Relaxed surfaces of TiTa3C4 (Pm-3m)

Miller indices refer to the conventional cell with roughly a = 4.4 Å. A slab's termination, or an adsorbate's site, needn't be the most stable one. Unless it was free, the lattice is the bulk crystal's, which may come from another functional.

A (100) slab (8 C, 6 Ta and 2 Ti atoms), relaxed in RPBE with the first 8 atoms held:
16
Lattice="4.4657 0 0 0 4.4657 0 0 0 21.5986" pbc="T T F"
C 0 0 6.134
C 2.233 2.233 6.132
Ta 2.233 0 6.342
Ta 0 2.233 6.342
Ti 0 0 8.433
C 2.233 0 8.433
C 0 2.233 8.433
Ta 2.233 2.233 8.433
Ta 2.233 0 10.599
Ta 0 2.233 10.599
C 0 0 10.676
C 2.233 2.233 10.702
Ti 0 0 12.766
Ta 2.233 2.233 12.773
C 2.233 0 12.921
C 0 2.233 12.921

A (100) slab (8 C, 6 Ta and 2 Ti atoms), relaxed in RPBE with the first 8 atoms held:
16
Lattice="4.4657 0 0 0 4.4657 0 0 0 21.5986" pbc="T T F"
C 2.233 0 6.16
C 0 2.233 6.16
Ti 0 0 6.318
Ta 2.233 2.233 6.323
C 0 0 8.433
Ta 2.233 0 8.433
Ta 0 2.233 8.433
C 2.233 2.233 8.433
Ti 0 0 10.593
Ta 2.233 2.233 10.593
C 2.233 0 10.693
C 0 2.233 10.693
Ta 2.233 0 12.751
Ta 0 2.233 12.751
C 0 0 12.946
C 2.233 2.233 12.954

A (100) slab with O added as an adsorbate (16 C, 1 O, 12 Ta and 4 Ti atoms), relaxed in RPBE with the first 16 atoms held:
33
Lattice="4.4657 4.4657 0 -4.4657 4.4657 0 0 0 21.5986" pbc="T T F"
C 0 2.233 6.16
C -2.233 4.466 6.16
C 2.233 4.466 6.16
C 0 6.699 6.16
Ti 0 0 6.318
Ta -2.233 2.233 6.323
Ta 2.233 2.233 6.323
Ti 0 4.466 6.318
C 0 0 8.433
C -2.233 2.233 8.433
Ta 0 2.233 8.433
C 2.233 2.233 8.433
Ta -2.233 4.466 8.433
C 0 4.466 8.433
Ta 2.233 4.466 8.433
Ta 0 6.699 8.433
Ti 0 0.048 10.609
Ta -2.17 2.233 10.61
Ta 2.17 2.233 10.61
Ti 0 4.418 10.609
C 0 2.233 10.679
C -2.233 4.466 10.693
C 2.233 4.466 10.693
C 0 6.699 10.683
Ta 0 6.699 12.742
Ta -2.233 4.466 12.766
Ta 2.233 4.466 12.766
C 0 4.491 12.927
C -2.215 6.699 12.929
C 2.215 6.699 12.929
C 0 8.906 12.927
Ta 0 2.233 13.369
O 0 2.233 15.116

A (100) slab with O added as an adsorbate (16 C, 1 O, 12 Ta and 4 Ti atoms), relaxed in RPBE with the first 16 atoms held:
33
Lattice="4.4657 4.4657 0 -4.4657 4.4657 0 0 0 21.5986" pbc="T T F"
C 0 0 6.134
C -2.233 2.233 6.132
C 2.233 2.233 6.132
C 0 4.466 6.134
Ta 0 2.233 6.342
Ta -2.233 4.466 6.342
Ta 2.233 4.466 6.342
Ta 0 6.699 6.342
Ti 0 0 8.433
Ta -2.233 2.233 8.433
C 0 2.233 8.433
Ta 2.233 2.233 8.433
C -2.233 4.466 8.433
Ti 0 4.466 8.433
C 2.233 4.466 8.433
C 0 6.699 8.433
Ta 0.049 2.233 10.626
Ta 2.233 4.416 10.626
Ta -2.233 4.515 10.626
Ta -0.05 6.698 10.626
C 0 0 10.674
C -2.233 2.233 10.688
C 2.233 2.233 10.69
C 0 4.466 10.674
Ti 0.001 0.001 12.783
Ta -2.233 2.233 12.771
Ti 0.001 4.467 12.783
C -0.025 2.234 12.898
C -2.232 4.441 12.898
C 2.234 4.491 12.898
C 0.025 6.699 12.898
Ta 2.234 2.234 13.352
O 2.233 2.233 15.098

A (100) slab (16 C, 12 Ta and 4 Ti atoms), relaxed in RPBE with the first 16 atoms held:
32
Lattice="4.4657 4.4657 0 -4.4657 4.4657 0 0 0 21.5986" pbc="T T F"
C 0 2.233 6.16
C -2.233 4.466 6.16
C 2.233 4.466 6.16
C 0 6.699 6.16
Ti 0 0 6.318
Ta -2.233 2.233 6.323
Ta 2.233 2.233 6.323
Ti 0 4.466 6.318
C 0 0 8.433
C -2.233 2.233 8.433
Ta 0 2.233 8.433
C 2.233 2.233 8.433
Ta -2.233 4.466 8.433
C 0 4.466 8.433
Ta 2.233 4.466 8.433
Ta 0 6.699 8.433
Ti 0 0 10.585
Ta -2.233 2.233 10.594
Ta 2.233 2.233 10.594
Ti 0 4.466 10.585
C 0 2.233 10.687
C -2.233 4.466 10.687
C 2.233 4.466 10.687
C 0 6.699 10.687
Ta 0 2.233 12.747
Ta -2.233 4.466 12.747
Ta 2.233 4.466 12.747
Ta 0 6.699 12.747
C -2.233 2.233 12.942
C 2.233 2.233 12.942
C 0 0 12.951
C 0 4.466 12.951
